Relaxed point defects in TaZn2Ag3O6 (C2/m)

Each is one defect in a periodic cell, named by the atoms that it adds and removes. Nearby atoms may have rearranged, and its site needn't be the most stable one. Unless it was free, the lattice is the bulk crystal's, which may come from another functional.

One O vacancy (Ag18O35Ta6Zn12, charge +2), loosely relaxed in r2SCAN:
71
Lattice="7.1438 0 -6.2957 5.3559 9.2593 -0.0012 8.924 0 6.292" pbc="T T T"
Ta 9.816 4.661 -6.25
O 11.617 7.761 -5.308
O 9.036 3.092 -5.225
Ag 11.615 7.65 -3.261
Ag 11.637 1.642 -3.196
Ag 11.618 4.578 -3.172
Ag 3.565 0.044 -3.086
Ag 8.935 0.031 -3.129
Ag 6.198 1.579 -3.112
Ag 8.963 3.046 -3.145
Ag 8.946 6.196 -3.079
Ag 14.293 6.176 -3.14
O 11.631 7.668 -1.183
O 14.21 3.131 -1.091
O 8.867 3.175 -1.069
O 11.688 4.582 -1.089
O 6.402 4.719 -1.124
O 14.251 6.068 -1.07
O 16.907 7.767 -1.053
O 19.72 9.252 -1.087
O 11.561 1.439 -1.027
O 6.106 1.51 -0.973
O 3.551 3.121 -1.033
O 17.078 4.587 -1.027
O 8.948 6.147 -0.985
O 6.256 7.832 -1.046
O 14.34 9.236 -1.035
O 3.679 0.127 -0.946
Zn 2.548 1.578 -0.16
Zn 5.396 3.222 -0.207
Ta 10.835 9.052 -0.234
Ta 16.043 0.006 -0.01
Zn 13.378 1.52 0.042
Zn 8.03 1.558 0.039
Zn 10.708 3.05 0.009
Zn 16.053 3.083 0.034
Ta 8.053 4.644 0.015
Ta 13.387 4.585 -0.047
Zn 5.373 6.194 -0.037
Zn 16.064 6.154 0
Zn 18.727 7.717 -0.035
Ta 16.076 9.254 0.016
Zn 10.717 6.072 0.089
Zn 8.025 7.743 0.095
Zn 13.485 7.663 0.057
O 7.14 3.176 1.035
O 4.424 4.561 1.045
O 15.082 4.618 1.037
O 12.518 6.119 1.023
O 1.683 0.045 1.078
O 6.926 0.047 1.056
O 9.823 1.45 1.065
O 15.209 1.451 1.089
O 12.547 3.177 1.083
O 9.721 4.587 1.107
O 7.193 6.099 1.082
O 17.93 6.066 1.124
O 15.236 7.77 1.096
O 9.894 7.927 1.068
O 17.739 9.235 1.112
Ag 7.064 0.038 3.136
Ag 9.762 1.556 3.126
Ag 7.102 3.073 3.118
Ag 15.2 4.667 3.099
Ag 12.502 6.168 3.123
Ag 12.486 3.095 3.164
Ag 9.817 4.595 3.189
Ag 15.204 7.718 3.174
Ag 9.824 7.795 3.154
O 9.689 1.484 5.197
O 12.455 6.045 5.219

One O vacancy (Ag18O35Ta6Zn12, charge +1, atomic moments summing to 0.6 μB), loosely relaxed in r2SCAN:
71
Lattice="7.1438 0 -6.2957 5.3559 9.2593 -0.0012 8.924 0 6.292" pbc="T T T"
Ta 9.813 4.663 -6.268
O 11.63 7.768 -5.292
O 8.995 3.125 -5.245
Ag 11.606 1.548 -3.395
Ag 8.974 3.039 -3.153
Ag 11.61 4.555 -3.17
Ag 11.617 7.659 -3.241
Ag 3.565 0.046 -3.082
Ag 8.952 0.025 -3.124
Ag 6.204 1.58 -3.1
Ag 8.943 6.188 -3.094
Ag 14.283 6.171 -3.144
O 11.608 7.714 -1.16
O 14.364 0.002 -1.067
O 11.56 1.444 -1.082
O 14.229 3.143 -1.072
O 8.865 3.168 -1.071
O 11.689 4.6 -1.076
O 6.375 4.681 -1.101
O 14.241 6.079 -1.069
O 6.238 7.822 -1.056
O 16.918 7.773 -1.05
O 6.103 1.506 -0.957
O 3.547 3.133 -1.033
O 17.064 4.619 -1.044
O 8.928 6.134 -1.007
O 14.343 9.238 -1.029
O 3.674 0.115 -0.936
Ta 10.818 9.075 -0.165
Zn 2.597 1.577 -0.078
Zn 5.374 3.174 -0.101
Ta 10.741 0.027 -0.027
Ta 16.052 0.016 -0.009
Zn 8.035 1.549 0.044
Zn 13.376 1.528 0.024
Zn 10.711 3.053 -0.022
Zn 16.058 3.094 0.03
Ta 8.043 4.632 0.003
Ta 13.389 4.596 -0.04
Zn 5.365 6.192 -0.039
Zn 16.062 6.174 0.009
Zn 18.736 7.725 -0.017
Zn 10.711 6.079 0.078
Zn 8.021 7.729 0.086
Zn 13.492 7.679 0.083
O 7.166 3.171 1.043
O 4.408 4.605 1.033
O 12.528 6.117 1.031
O 1.675 0.02 1.08
O 6.983 0.008 1.055
O 9.843 1.46 1.061
O 15.215 1.457 1.092
O 12.544 3.174 1.077
O 9.717 4.589 1.093
O 15.077 4.635 1.052
O 7.191 6.093 1.076
O 17.933 6.076 1.115
O 9.897 7.845 1.059
O 15.259 7.785 1.089
O 17.742 9.254 1.107
Ag 7.068 0.035 3.148
Ag 9.782 1.559 3.13
Ag 7.082 3.047 3.132
Ag 15.187 4.656 3.118
Ag 12.49 6.181 3.121
Ag 12.482 3.095 3.165
Ag 9.801 4.613 3.174
Ag 15.203 7.728 3.161
Ag 9.829 7.768 3.153
O 9.726 1.48 5.21
O 12.438 6.071 5.207

One Ag vacancy (Ag17O36Ta6Zn12, charge -1), loosely relaxed in r2SCAN:
71
Lattice="7.1438 0 -6.2957 5.3559 9.2593 -0.0012 8.924 0 6.292" pbc="T T T"
Ta 7.106 0.059 -6.2
O 8.98 3.169 -5.222
O 11.643 7.78 -5.228
Ag 11.593 1.534 -3.161
Ag 11.61 4.63 -3.17
Ag 8.927 6.186 -3.156
Ag 11.601 7.701 -3.15
Ag 8.924 0 -3.138
Ag 8.939 3.078 -3.143
Ag 14.282 6.191 -3.144
O 6.212 1.469 -1.062
O 11.562 1.46 -1.067
O 3.517 3.163 -1.081
O 8.886 3.161 -1.066
O 14.225 3.168 -1.08
O 6.347 4.628 -1.08
O 11.693 4.641 -1.083
O 17.047 4.613 -1.062
O 8.878 6.088 -1.073
O 14.233 6.109 -1.06
O 11.56 7.782 -1.072
O 16.901 7.786 -1.08
O 14.376 9.244 -1.064
O 19.733 9.232 -1.078
O 9.019 9.258 -1.09
O 6.211 7.798 -1.039
Ta 5.386 0.058 -0.092
Zn 2.672 1.531 -0.006
Zn 8.012 1.535 -0.038
Zn 13.396 1.534 0.012
Zn 5.361 3.064 -0.045
Zn 10.699 3.088 -0.016
Zn 16.059 3.068 0.037
Ta 2.682 4.62 -0.003
Ta 8.026 4.635 -0.005
Ta 13.377 4.623 -0.02
Zn 5.366 6.201 -0.038
Zn 10.691 6.201 0.03
Zn 16.066 6.168 -0.001
Zn 8.033 7.734 -0.002
Zn 13.382 7.715 0.026
Zn 18.752 7.714 -0.032
Ta 16.064 9.252 -0.001
O 12.526 3.168 1.049
O 4.389 4.629 1.038
O 9.854 7.805 1.044
O 1.685 0.003 1.086
O 4.479 1.46 1.054
O 9.851 1.46 1.056
O 15.194 1.477 1.051
O 7.194 3.163 1.057
O 9.729 4.63 1.062
O 15.074 4.635 1.053
O 7.194 6.084 1.072
O 12.54 6.085 1.059
O 17.905 6.098 1.05
O 15.232 7.792 1.081
O 12.399 9.232 1.07
O 17.758 9.251 1.054
Ag 9.821 1.531 3.15
Ag 7.142 3.059 3.137
Ag 12.48 3.074 3.131
Ag 9.811 4.624 3.148
Ag 15.173 4.639 3.133
Ag 12.495 6.179 3.138
Ag 9.812 7.718 3.12
Ag 12.494 9.222 3.144
Ag 17.854 9.257 3.129
Ag 15.18 7.72 3.177
O 9.79 1.455 5.233
O 12.442 6.087 5.218

One Ta vacancy (Ag18O36Ta5Zn12, charge -5), relaxed in r2SCAN:
71
Lattice="7.1438 0 -6.2957 5.3559 9.2593 -0.0012 8.924 0 6.292" pbc="T T T"
Ta 9.817 4.623 -6.291
O 8.984 3.193 -5.196
O 11.511 7.547 -5.092
Ag 11.613 4.677 -3.161
Ag 8.947 6.218 -3.164
Ag 8.982 0.018 -3.13
Ag 6.23 1.584 -3.122
Ag 11.618 1.58 -3.133
Ag 8.925 3.072 -3.125
Ag 6.247 4.631 -3.139
Ag 14.257 6.21 -3.118
Ag 11.602 7.721 -3.115
Ag 8.927 9.257 -3.15
O 6.388 7.412 -1.205
O 19.345 9.218 -1.203
O 8.992 0.012 -1.063
O 6.227 1.434 -1.058
O 11.486 1.514 -1.057
O 14.178 3.203 -1.112
O 6.369 4.52 -1.063
O 17.041 4.638 -1.051
O 11.702 4.66 -1.08
O 8.955 6.047 -1.07
O 14.208 6.099 -1.053
O 11.591 7.823 -1.061
O 16.796 7.76 -1.092
O 9.077 9.247 -1.086
O 3.545 3.151 -1.033
O 8.902 3.158 -1.048
Ta 10.747 0.001 -0.043
Zn 13.61 1.391 -0.002
Zn 2.473 1.458 -0.03
Zn 8.028 1.542 -0.002
Zn 16.1 2.86 -0.026
Zn 5.355 3.079 0.001
Zn 10.686 3.096 0.009
Ta 13.409 4.564 0.036
Ta 8.012 4.692 -0.024
Zn 10.734 6.161 -0.016
Zn 16.064 6.17 -0.003
Zn 5.313 6.386 0.005
Zn 13.392 7.713 -0.014
Zn 18.943 7.787 0.013
Zn 7.808 7.855 -0.011
Ta 10.675 9.252 0.038
O 9.827 1.436 1.046
O 12.517 6.107 1.041
O 17.871 6.094 1.037
O 12.439 9.244 1.047
O 12.344 0.006 1.08
O 4.631 1.49 1.093
O 7.214 3.156 1.054
O 12.454 3.222 1.079
O 4.371 4.608 1.054
O 9.717 4.596 1.081
O 15.042 4.749 1.078
O 7.24 6.056 1.116
O 9.95 7.743 1.06
O 15.194 7.827 1.051
O 2.081 0.03 1.191
O 15.02 1.854 1.196
Ag 9.814 1.533 3.101
Ag 7.161 3.045 3.121
Ag 12.49 6.181 3.118
Ag 9.807 7.674 3.133
Ag 15.185 7.676 3.113
Ag 12.444 9.236 3.117
Ag 12.468 3.037 3.169
Ag 9.806 4.576 3.164
O 9.904 1.698 5.076
O 12.426 6.047 5.188

One Ta vacancy (Ag18O36Ta5Zn12, charge -4, atomic moments summing to 0.9 μB), relaxed in r2SCAN:
71
Lattice="7.1438 0 -6.2957 5.3559 9.2593 -0.0012 8.924 0 6.292" pbc="T T T"
Ta 9.817 4.625 -6.289
O 8.982 3.206 -5.186
O 11.523 7.551 -5.1
Ag 11.616 4.665 -3.162
Ag 8.956 6.217 -3.169
Ag 8.992 0.03 -3.137
Ag 6.226 1.592 -3.126
Ag 11.62 1.571 -3.135
Ag 8.93 3.076 -3.119
Ag 6.247 4.632 -3.14
Ag 14.262 6.204 -3.123
Ag 11.603 7.712 -3.123
O 6.372 7.437 -1.198
O 19.372 9.205 -1.195
O 8.995 0.013 -1.067
O 6.223 1.436 -1.066
O 11.502 1.509 -1.059
O 14.186 3.194 -1.102
O 6.365 4.528 -1.071
O 11.7 4.652 -1.079
O 8.947 6.047 -1.08
O 14.212 6.096 -1.055
O 11.587 7.821 -1.068
O 16.799 7.759 -1.093
O 9.07 9.249 -1.09
O 3.536 3.138 -1.028
O 8.899 3.153 -1.044
O 17.034 4.627 -1.046
Ta 10.746 0.001 -0.041
Zn 13.61 1.39 -0.009
Zn 2.487 1.472 -0.038
Zn 8.027 1.542 0.003
Zn 16.096 2.878 -0.026
Zn 5.357 3.083 0.002
Zn 10.691 3.092 0.01
Ta 13.401 4.568 0.033
Ta 8.019 4.688 -0.022
Zn 10.73 6.166 -0.018
Zn 16.061 6.167 -0.003
Zn 5.323 6.363 0.01
Zn 13.393 7.715 -0.019
Zn 18.93 7.776 0.02
Zn 7.807 7.859 -0.005
Ta 10.675 9.252 0.034
O 12.518 6.111 1.039
O 17.88 6.108 1.034
O 12.434 9.244 1.05
O 12.353 0.003 1.08
O 9.833 1.438 1.052
O 4.627 1.49 1.091
O 7.209 3.159 1.056
O 12.464 3.22 1.088
O 4.377 4.616 1.053
O 9.717 4.606 1.082
O 15.046 4.737 1.084
O 7.231 6.064 1.106
O 9.932 7.75 1.058
O 15.198 7.824 1.058
O 2.053 0.045 1.18
O 15.037 1.823 1.19
Ag 12.495 -0.001 3.142
Ag 9.813 1.542 3.108
Ag 7.156 3.054 3.125
Ag 12.485 6.179 3.115
Ag 9.804 7.683 3.133
Ag 15.189 7.669 3.118
Ag 12.434 9.224 3.121
Ag 12.459 3.042 3.175
Ag 9.802 4.588 3.167
O 9.892 1.69 5.084
O 12.429 6.035 5.182

One interstitial O atom (Ag18O37Ta6Zn12, charge -2), relaxed in r2SCAN:
73
Lattice="7.1438 0 -6.2957 5.3559 9.2593 -0.0012 8.924 0 6.292" pbc="T T T"
Ta 7.114 0.005 -6.165
O 8.902 3.24 -5.225
O 11.652 7.806 -5.139
Ag 8.99 0 -3.19
Ag 11.413 1.872 -3.182
Ag 11.571 4.71 -3.162
Ag 8.858 6.163 -3.214
Ag 14.201 6.166 -3.173
Ag 8.827 3.091 -3.145
Ag 8.98 9.248 -3.094
Ag 6.201 1.493 -3.035
Ag 11.573 7.768 -3.024
O 3.413 3.286 -1.175
O 8.773 5.954 -1.171
O 11.551 1.494 -1.056
O 8.817 3.105 -1.058
O 14.224 3.168 -1.056
O 6.278 4.576 -1.072
O 11.669 4.648 -1.069
O 17.001 4.672 -1.082
O 14.189 6.098 -1.08
O 16.914 7.805 -1.067
O 14.477 9.255 -1.146
O 14.418 0.023 -1.019
O 6.153 1.393 -0.957
O 6.172 7.802 -1.043
O 9.056 9.229 -1.006
O 11.537 7.807 -0.943
Zn 2.66 1.524 -0.178
Zn 10.643 6.165 -0.181
Zn 8.011 7.699 -0.152
Zn 8.014 1.504 -0.109
Zn 13.38 1.548 -0.053
Zn 5.321 3.06 -0.135
Zn 5.318 6.179 -0.056
Zn 13.388 7.739 -0.103
Ta 10.738 0.004 -0.006
Zn 10.677 3.056 -0.035
Zn 16.037 3.103 -0.04
Ta 18.709 4.63 0.019
Ta 13.357 4.661 0.049
Zn 16.048 6.202 -0.037
Zn 18.733 7.745 -0.033
Ta 7.987 4.599 0.063
Ta 10.671 9.247 0.459
O 4.307 1.714 0.903
O 9.694 7.52 0.915
O 12.525 3.141 1.021
O 9.698 4.567 1.036
O 4.318 4.69 1.049
O 7.115 6.068 1.035
O 17.858 6.151 1.02
O 12.646 9.252 0.955
O 12.436 0.011 1.084
O 9.887 1.449 1.081
O 15.222 1.489 1.143
O 7.14 3.167 1.093
O 15.072 4.632 1.056
O 12.568 6.046 1.127
O 15.231 7.792 1.055
O 7.047 9.256 1.061
O 5.286 0.009 2.361
Ag 7.412 0.015 3.143
Ag 12.451 3.085 3.078
Ag 9.782 4.565 3.13
Ag 15.138 4.614 3.14
Ag 9.642 7.394 3.119
Ag 15.174 7.713 3.147
Ag 9.827 1.542 3.163
Ag 7.094 3.06 3.166
Ag 12.46 6.229 3.181
O 12.424 6.163 5.25
O 9.757 1.484 5.266

One interstitial O atom (Ag18O37Ta6Zn12, charge -1, atomic moments summing to 0.9 μB), loosely relaxed in r2SCAN:
73
Lattice="7.1438 0 -6.2957 5.3559 9.2593 -0.0012 8.924 0 6.292" pbc="T T T"
Ta 7.132 0.008 -6.164
O 8.94 3.223 -5.231
O 11.66 7.805 -5.146
Ag 8.966 0.004 -3.169
Ag 11.473 1.919 -3.181
Ag 8.837 3.101 -3.152
Ag 11.577 4.734 -3.185
Ag 8.865 6.181 -3.207
Ag 14.207 6.167 -3.173
Ag 8.966 9.252 -3.082
Ag 6.212 1.493 -3.04
Ag 11.576 7.78 -3.034
O 3.434 3.259 -1.164
O 8.802 6.002 -1.153
O 11.54 1.485 -1.067
O 8.831 3.121 -1.075
O 14.229 3.154 -1.067
O 6.307 4.605 -1.087
O 11.683 4.631 -1.104
O 17.015 4.664 -1.093
O 14.19 6.097 -1.091
O 16.897 7.792 -1.077
O 14.426 9.255 -1.115
O 14.408 0.015 -1.005
O 6.153 1.398 -0.96
O 6.18 7.809 -1.045
O 11.524 7.826 -0.954
O 9.057 9.247 -0.972
Zn 5.341 3.095 -0.161
Zn 10.688 6.145 -0.183
Zn 8.001 1.506 -0.069
Zn 2.661 1.558 -0.133
Zn 5.331 6.194 -0.052
Zn 8.019 7.69 -0.134
Zn 13.363 7.743 -0.081
Zn 13.379 1.539 -0.046
Zn 10.677 3.051 -0.023
Zn 16.049 3.094 -0.047
Ta 8.006 4.603 0.041
Ta 13.368 4.645 0.023
Ta 18.717 4.643 0.002
Zn 16.036 6.197 -0.022
Zn 18.732 7.744 -0.026
Ta 16.082 9.255 -0.016
Ta 10.636 9.255 0.409
O 4.389 1.737 0.936
O 9.771 7.51 0.941
O 12.526 3.137 1.014
O 9.721 4.575 1.03
O 15.079 4.626 1.038
O 4.339 4.692 1.031
O 7.152 6.077 1.043
O 17.862 6.141 1.021
O 12.529 9.251 1.027
O 1.714 0.005 1.067
O 12.404 0.005 1.091
O 9.852 1.441 1.069
O 15.233 1.489 1.139
O 7.17 3.171 1.083
O 12.559 6.038 1.099
O 15.198 7.795 1.051
O 5.002 0.001 2.41
Ag 12.461 3.069 3.078
Ag 9.798 4.529 3.122
Ag 15.15 4.622 3.123
Ag 9.703 7.336 3.113
Ag 15.149 7.724 3.146
Ag 7.293 0.002 3.179
Ag 9.802 1.513 3.155
Ag 7.123 3.067 3.155
Ag 12.487 6.193 3.162
O 12.429 6.157 5.235
O 9.761 1.476 5.258

One interstitial Ag atom (Ag19O36Ta6Zn12, charge +1), relaxed in r2SCAN:
73
Lattice="7.1438 0 -6.2957 5.3559 9.2593 -0.0012 8.924 0 6.292" pbc="T T T"
O 8.942 3.205 -5.227
O 11.682 7.788 -5.224
O 8.652 0.313 -5.083
Ag 3.657 0.105 -3.151
Ag 8.979 6.088 -3.183
Ag 11.574 1.515 -3.142
Ag 6.19 1.638 -3.135
Ag 8.912 3.128 -3.144
Ag 6.262 4.636 -3.143
Ag 11.572 4.56 -3.143
Ag 11.62 7.699 -3.145
Ag 8.751 0.259 -2.993
Ag 14.132 5.924 -3.041
O 6.224 1.469 -1.051
O 11.533 1.458 -1.064
O 8.879 3.141 -1.057
O 3.529 3.151 -1.063
O 14.239 3.173 -1.065
O 6.358 4.638 -1.078
O 11.706 4.627 -1.061
O 17.052 4.623 -1.083
O 8.908 6.036 -1.071
Zn 8.019 7.715 -1.113
O 6.123 7.806 -1.05
O 11.541 7.804 -1.078
O 3.695 0.049 -1.043
O 14.343 0.026 -1.048
O 14.25 6.092 -1.008
O 16.937 7.792 -0.99
O 14.379 9.234 -0.99
Zn 8.091 1.529 0.012
Zn 2.673 1.571 0.035
Zn 13.335 1.569 -0.035
Zn 5.35 3.066 -0.011
Zn 10.706 3.099 -0.028
Zn 16.07 3.103 -0.003
Ta 13.394 4.607 0.04
Zn 5.324 6.154 0.015
Zn 10.741 6.151 0.004
Zn 16.072 6.165 0.006
Zn 13.403 7.688 0.004
Zn 18.761 7.723 0.04
Ta 5.453 0.008 0.06
Ta 15.997 0.081 0.063
Ta 7.998 4.556 0.056
Ta 16.084 9.256 0.059
O 17.914 6.103 1.049
O 7.131 0.047 1.082
O 12.426 0.013 1.093
O 4.479 1.421 1.072
O 9.917 1.493 1.099
O 15.103 1.519 1.064
O 7.192 3.072 1.068
O 12.511 3.177 1.083
O 4.348 4.569 1.069
O 15.092 4.619 1.081
O 9.704 4.666 1.061
O 12.58 6.093 1.081
O 15.231 7.784 1.087
O 7.012 5.843 1.162
O 10.218 7.76 1.185
Ag 8.061 7.756 1.561
Ag 9.806 4.646 3.14
Ag 15.062 7.718 3.133
Ag 7.196 0.046 3.168
Ag 9.838 1.571 3.166
Ag 7.135 3.001 3.158
Ag 12.467 3.095 3.155
Ag 12.555 6.13 3.157
Ag 10.148 7.682 3.291
O 9.773 1.445 5.235
O 12.46 6.1 5.236
Ta 11.599 4.625 6.275

One interstitial Zn atom (Ag18O36Ta6Zn13, charge +2), relaxed in r2SCAN:
73
Lattice="7.1438 0 -6.2957 5.3559 9.2593 -0.0012 8.924 0 6.292" pbc="T T T"
O 8.96 3.171 -5.214
O 11.698 7.786 -5.213
Ag 11.574 1.541 -3.151
Ag 8.996 6.034 -3.195
Ag 6.246 1.637 -3.12
Ag 8.93 3.077 -3.134
Ag 11.605 4.581 -3.107
Ag 6.249 4.656 -3.096
Ag 14.211 6.014 -3.05
Ag 11.611 7.678 -3.129
Ag 8.814 0.133 -3.045
Zn 8.022 7.727 -1.328
O 3.701 0.052 -1.108
O 11.527 1.469 -1.076
O 17.054 4.615 -1.057
O 8.902 6.048 -1.086
O 6.137 7.793 -1.086
O 8.99 0.004 -1.006
O 14.366 0.01 -1.05
O 6.218 1.497 -1.036
O 3.548 3.159 -1.043
O 8.88 3.151 -1.045
O 14.246 3.161 -1.02
O 11.703 4.618 -1.027
O 6.352 4.668 -1.015
O 14.241 6.081 -1.003
O 11.526 7.788 -1.044
O 16.915 7.788 -1.024
Ta 5.426 0.044 0.001
Ta 10.719 0.002 0.011
Ta 15.995 0.049 0.029
Zn 2.671 1.554 0.032
Zn 13.353 1.573 -0.029
Zn 10.731 3.09 0.024
Zn 16.074 3.108 0.015
Ta 2.685 4.615 -0.004
Ta 8.038 4.551 0.025
Zn 5.345 6.165 0.033
Zn 10.724 6.165 0.02
Zn 16.068 6.16 0.023
Zn 13.393 7.689 0
Zn 18.75 7.697 0.042
Zn 8.075 1.527 0.086
Zn 5.347 3.102 0.053
Ta 13.39 4.619 0.077
O 12.438 0.021 1.035
O 17.895 6.098 1.049
O 1.667 0.047 1.141
O 7.053 0.004 1.094
O 4.477 1.432 1.065
O 9.898 1.484 1.099
O 15.215 1.481 1.093
O 7.189 3.138 1.104
O 12.531 3.156 1.108
O 4.356 4.613 1.108
O 15.079 4.629 1.122
O 9.702 4.674 1.086
O 7.152 6.039 1.144
O 12.535 6.104 1.099
O 9.928 7.793 1.122
O 15.216 7.8 1.058
Zn 8.042 7.71 1.377
Ag 12.607 0.145 3.075
Ag 14.997 7.72 3.094
Ag 7.139 0.034 3.17
Ag 9.852 1.558 3.18
Ag 7.146 3.04 3.198
Ag 12.494 3.105 3.179
Ag 9.815 4.635 3.164
Ag 12.497 6.15 3.177
Ag 10 7.705 3.236
O 9.807 1.428 5.265
O 12.457 6.101 5.254

One interstitial Ta atom (Ag18O36Ta7Zn12, charge +5), loosely relaxed in r2SCAN:
73
Lattice="7.1438 0 -6.2957 5.3559 9.2593 -0.0012 8.924 0 6.292" pbc="T T T"
O 8.957 3.166 -5.238
O 11.733 7.756 -5.23
Ag 3.879 0.435 -3.191
Ag 11.538 1.509 -3.153
Ag 8.988 2.992 -3.18
Ag 6.376 1.693 -3.093
Ag 11.694 4.546 -3.122
Ag 6.257 4.726 -3.062
Ag 9.156 5.798 -3.131
Ag 11.593 7.655 -3.124
Ag 14.301 6.138 -2.999
Ag 14.233 9.25 -2.965
Zn 8.001 7.775 -2.259
O 11.51 1.455 -1.063
O 3.584 3.18 -1.054
O 8.874 3.165 -1.112
O 17.05 4.603 -1.085
O 19.743 9.253 -1.051
O 6.196 1.514 -1.034
O 14.281 3.129 -0.987
O 11.737 4.585 -1.047
O 6.349 4.758 -0.972
O 14.26 6.107 -0.953
O 8.747 6.274 -0.963
O 11.447 7.76 -1.024
O 8.917 9.047 -0.95
O 8.959 0.009 -0.909
O 6.438 7.813 -0.917
O 16.892 7.772 -0.938
Ta 5.461 0.073 -0.037
Ta 15.949 0.072 0.025
Zn 2.687 1.636 0.009
Zn 13.327 1.588 -0.022
Ta 8.042 4.469 -0.031
Zn 10.802 6.108 -0.003
Ta 10.728 0.004 0.057
Zn 5.308 3.109 0.13
Zn 10.766 3.079 0.073
Zn 16.075 3.125 0.056
Ta 13.426 4.619 0.057
Zn 5.248 6.118 0.056
Zn 13.416 7.682 0.08
Zn 18.727 7.693 0.128
Zn 8.104 1.502 0.195
Zn 16.066 6.186 0.166
Ta 8.029 7.695 0.473
O 4.429 1.398 1.036
O 9.709 4.701 1.009
O 12.469 0.052 1.074
O 9.908 1.516 1.148
O 15.286 1.459 1.141
O 7.194 3.148 1.107
O 12.556 3.175 1.124
O 4.342 4.605 1.11
O 12.529 6.103 1.107
O 17.917 6.065 1.11
O 12.334 9.237 1.133
O 15.092 4.643 1.159
O 7.258 6.112 1.202
O 9.797 7.811 1.184
O 15.221 7.845 1.175
O 7.064 9.163 1.229
Ag 9.779 4.629 3.119
Ag 6.977 0.039 3.201
Ag 9.908 1.518 3.225
Ag 7.173 3.062 3.22
Ag 12.522 3.211 3.179
Ag 12.349 6.14 3.17
Ag 14.642 7.705 3.169
Ag 9.809 7.68 3.297
O 12.419 6.141 5.25
O 9.874 1.37 5.308
Ta 11.564 4.633 6.231

O in place of one Ag atom (Ag17O37Ta6Zn12, charge +1, atomic moments summing to 1.9 μB), loosely relaxed in r2SCAN:
72
Lattice="7.1438 0 -6.2957 5.3559 9.2593 -0.0012 8.924 0 6.292" pbc="T T T"
Ta 7.1 0.087 -6.201
O 9.002 3.172 -5.242
O 11.651 7.812 -5.213
Ag 11.622 1.569 -3.183
Ag 8.934 3.096 -3.166
Ag 11.593 4.677 -3.181
Ag 8.916 6.205 -3.172
Ag 14.251 6.189 -3.174
Ag 3.608 0.036 -3.141
Ag 8.91 0.038 -3.15
Ag 11.587 7.813 -3.132
O 6.368 1.127 -2.508
O 6.274 1.368 -1.175
O 3.699 -0.001 -1.052
O 9.018 0.015 -1.072
O 11.567 1.444 -1.089
O 3.567 3.175 -1.08
O 8.898 3.162 -1.091
O 14.23 3.186 -1.114
O 6.337 4.596 -1.099
O 11.696 4.622 -1.113
O 17.044 4.614 -1.087
O 8.873 6.11 -1.083
O 14.231 6.118 -1.09
O 6.17 7.788 -1.066
O 19.736 9.241 -1.088
O 11.531 7.801 -1.041
O 16.908 7.777 -1.033
Zn 2.684 1.567 -0.065
Zn 10.713 6.103 -0.052
Zn 5.34 6.208 -0.058
Zn 7.941 7.712 -0.089
Ta 10.73 0.006 0.021
Zn 8.098 1.55 0.02
Zn 13.399 1.557 -0.011
Zn 10.724 3.079 -0.041
Zn 16.072 3.079 0.009
Zn 5.332 3.171 0.047
Ta 8.027 4.64 -0.026
Ta 13.403 4.63 -0.036
Zn 16.057 6.18 0.011
Zn 13.396 7.724 -0.036
Zn 18.766 7.731 -0.031
Ta 10.622 9.11 0.147
O 7.032 0.051 1.031
O 4.588 1.511 0.991
O 15.198 1.506 1.023
O 7.169 3.128 1.004
O 12.531 3.184 1.031
O 9.71 4.609 1.045
O 15.081 4.646 1.041
O 4.364 4.696 1.046
O 7.171 6.066 1.045
O 12.52 6.108 1.019
O 17.907 6.109 1.039
O 1.71 0.005 1.068
O 12.401 0.016 1.074
O 9.873 1.477 1.065
O 9.799 7.717 1.133
O 15.198 7.81 1.071
Ag 7.151 0.006 3.133
Ag 7.146 3.076 3.102
Ag 12.521 3.094 3.12
Ag 9.807 4.603 3.126
Ag 15.166 4.599 3.118
Ag 12.486 6.182 3.101
Ag 9.833 1.542 3.151
Ag 9.774 7.667 3.208
Ag 15.156 7.741 3.158
O 9.81 1.454 5.223
O 12.437 6.1 5.186
Ta 11.583 4.651 6.255

O in place of one Ag atom (Ag17O37Ta6Zn12, charge +3), loosely relaxed in r2SCAN:
72
Lattice="7.1438 0 -6.2957 5.3559 9.2593 -0.0012 8.924 0 6.292" pbc="T T T"
Ta 9.811 4.629 -6.27
O 9.032 3.112 -5.257
O 11.649 7.78 -5.253
Ag 8.899 3.078 -3.174
Ag 14.256 6.148 -3.16
Ag 11.565 7.721 -3.173
Ag 14.264 9.237 -3.163
Ag 6.238 1.5 -3.141
Ag 11.575 1.48 -3.135
Ag 11.582 4.629 -3.142
Ag 8.899 6.064 -3.13
O 6.434 5.347 -2.553
O 14.171 3.149 -1.155
O 6.366 4.912 -1.228
O 3.66 0.013 -1.081
O 9.023 -0.001 -1.079
O 14.38 0.006 -1.104
O 11.548 1.433 -1.068
O 6.171 1.478 -1.062
O 3.585 3.186 -1.092
O 8.842 3.196 -1.093
O 11.674 4.643 -1.069
O 17.083 4.628 -1.071
O 8.91 6.102 -1.055
O 14.188 6.124 -1.085
O 6.198 7.804 -1.063
O 11.558 7.817 -1.099
O 16.879 7.773 -1.073
Zn 8.013 1.544 -0.062
Zn 13.375 1.531 -0.06
Zn 10.771 3.066 -0.084
Zn 10.79 6.177 -0.057
Ta 16.05 0.033 0.008
Zn 2.676 1.523 -0.04
Zn 5.295 3.03 0.017
Zn 16.072 3.084 0.001
Zn 5.323 6.209 0.05
Zn 16.051 6.153 0.012
Zn 8.031 7.712 -0.007
Zn 13.385 7.694 -0.023
Zn 18.73 7.726 -0.047
Ta 10.71 9.238 0.006
Ta 16.034 9.233 0.028
Ta 8.179 4.643 0.072
Ta 13.482 4.6 0.054
O 7.074 3.224 0.935
O 15.134 4.583 0.975
O 7.159 6.053 1.046
O 7.046 9.228 1.048
O 12.419 9.235 1.049
O 4.497 1.408 1.097
O 9.845 1.466 1.057
O 15.208 1.456 1.073
O 12.566 3.119 1.06
O 4.411 4.605 1.056
O 9.764 4.577 1.12
O 12.548 6.053 1.087
O 17.937 6.069 1.099
O 9.883 7.73 1.056
O 15.222 7.761 1.116
O 17.768 9.215 1.05
Ag 9.817 1.489 3.134
Ag 7.052 3.123 3.06
Ag 12.539 3.139 3.13
Ag 9.8 7.707 3.142
Ag 12.504 9.237 3.121
Ag 17.854 9.243 3.128
Ag 9.847 4.593 3.18
Ag 12.556 6.095 3.159
Ag 15.178 7.699 3.198
O 9.748 1.491 5.212
O 12.427 6.122 5.234
